Relaxed crystal structures

AuGaTe2 (I-42d), relaxed in HSE06+D3:
{"group": "I-42d", "cell": {"a": 6.164, "c": 12.046}, "sites": [["Au", "4a", 0, 0, 0], ["Ga", "4b", 0, 0, 0.5], ["Te", "8d", 0.262, 0.25, 0.125]]}

AuAlTe2 (I-42d), relaxed in HSE06+D3:
{"group": "I-42d", "cell": {"a": 6.159, "c": 12.043}, "sites": [["Au", "4a", 0, 0, 0], ["Al", "4b", 0, 0, 0.5], ["Te", "8d", 0.2646, 0.25, 0.125]]}

CuInTe2 (I-42d), relaxed in HSE06+D3:
{"group": "I-42d", "cell": {"a": 6.142, "c": 12.29}, "sites": [["Cu", "4a", 0, 0, 0], ["In", "4b", 0, 0, 0.5], ["Te", "8d", 0.2202, 0.25, 0.125]]}
